Relaxed surfaces of TiSi15C16 (P3m1)

Miller indices refer to the conventional cell with roughly a = 6.2 Å, c = 10.2 Å. A slab's termination, or an adsorbate's site, needn't be the most stable one. Unless it was free, the lattice is the bulk crystal's, which may come from another functional.

A (10-10) slab with N2 added as an adsorbate (C32N2Si30Ti2), relaxed in r2SCAN with the first 40 atoms held:
66
Lattice="6.1895 0 0 0 10.1339 0 0 0 23.6408" pbc="T T F"
C 0 9.425 6.14
C 0 4.355 6.216
C 3.095 4.353 6.224
C 3.095 9.421 6.213
Si 0 7.702 6.325
Si 0 2.634 6.354
Si 3.095 2.63 6.357
Si 3.095 7.699 6.352
Si 1.545 5.006 6.929
Si 4.644 5.006 6.929
C 1.543 6.899 6.94
C 4.646 6.899 6.94
Si 1.533 10.063 6.904
Si 4.657 10.063 6.904
C 1.545 1.828 6.95
C 4.645 1.828 6.95
C 1.468 9.465 8.734
C 4.721 9.465 8.734
Si 1.543 2.552 8.778
Si 4.646 2.552 8.778
C 1.542 4.455 8.777
C 4.648 4.455 8.777
Si 1.534 7.589 8.772
Si 4.655 7.589 8.772
Si 0 0.002 9.669
C 0 1.911 9.671
C 3.095 2.005 9.673
Si 0 5.07 9.676
Si 3.095 5.069 9.673
C 0 6.965 9.681
C 3.095 6.988 9.673
Ti 3.095 10.114 9.673
Si 0 2.534 11.46
Si 3.095 2.552 11.465
C 0 4.435 11.46
C 3.095 4.455 11.467
Si 0 7.601 11.46
Si 3.095 7.589 11.476
C 0 9.509 11.46
C 3.095 9.465 11.552
C 1.544 1.914 12.331
C 4.645 1.914 12.331
Si 1.542 5.087 12.32
Si 4.647 5.087 12.32
C 1.539 6.972 12.333
C 4.65 6.972 12.332
Si 1.535 0.01 12.355
Si 4.655 0.009 12.355
C 1.564 9.452 14.141
C 4.625 9.452 14.141
Si 1.536 2.47 14.174
Si 4.654 2.47 14.174
C 1.538 4.382 14.168
C 4.652 4.382 14.168
Si 1.555 7.572 14.177
Si 4.634 7.572 14.177
Si 3.095 0.12 14.701
Si 3.095 5.18 14.747
Si 0 5.209 14.757
C 0 1.802 14.913
C 3.095 1.847 14.899
C 0 6.943 14.931
C 3.095 6.903 14.902
Ti 0 10.09 15.275
N 6.188 0.018 17.468
N 6.186 0.054 18.567

A (10-10) slab with N2 added as an adsorbate (C32N2Si30Ti2), relaxed in r2SCAN with the first 40 atoms held:
66
Lattice="6.1895 0 0 0 10.1339 0 0 0 23.6408" pbc="T T F"
Ti 0 10.075 5.867
C 0 1.782 6.195
C 3.095 1.837 6.222
C 0 6.942 6.191
C 3.095 6.895 6.229
Si 3.095 0.113 6.425
Si 0 5.205 6.363
Si 3.095 5.171 6.37
Si 1.529 2.453 6.945
Si 4.66 2.453 6.945
C 1.536 4.37 6.949
C 4.653 4.37 6.949
Si 1.555 7.564 6.956
Si 4.634 7.564 6.956
C 1.563 9.447 6.995
C 4.627 9.447 6.995
Si 1.551 0.002 8.785
Si 4.638 0.002 8.785
C 1.549 1.911 8.786
C 4.64 1.911 8.786
Si 1.545 5.07 8.788
Si 4.644 5.07 8.788
C 1.541 6.965 8.791
C 4.648 6.965 8.791
C 3.095 9.465 9.589
Si 0 2.534 9.681
Si 3.095 2.552 9.676
C 0 4.435 9.681
C 3.095 4.455 9.674
Si 0 7.601 9.681
Si 3.095 7.589 9.665
C 0 9.509 9.681
Si 0 0.002 11.472
C 0 1.911 11.47
C 3.095 2.005 11.467
Si 0 5.07 11.465
Si 3.095 5.069 11.467
C 0 6.965 11.46
C 3.095 6.988 11.467
Ti 3.095 10.114 11.467
Si 1.542 2.57 12.333
Si 4.647 2.57 12.333
C 1.541 4.464 12.34
C 4.649 4.464 12.34
Si 1.531 7.612 12.339
Si 4.658 7.612 12.339
C 1.461 9.476 12.411
C 4.729 9.476 12.411
C 1.546 1.846 14.175
C 4.643 1.846 14.177
Si 1.548 5.022 14.195
Si 4.642 5.022 14.195
C 1.542 6.915 14.178
C 4.648 6.915 14.178
Si 1.532 10.08 14.238
Si 4.658 10.08 14.239
Si 0 2.651 14.769
Si 3.094 2.652 14.762
Si 0 7.718 14.797
Si 3.095 7.711 14.768
C 0 4.372 14.904
C 3.095 4.374 14.905
C 3.095 9.432 14.921
C 0.001 9.441 15.005
N 2.727 1.383 17.668
N 2.45 0.907 18.612
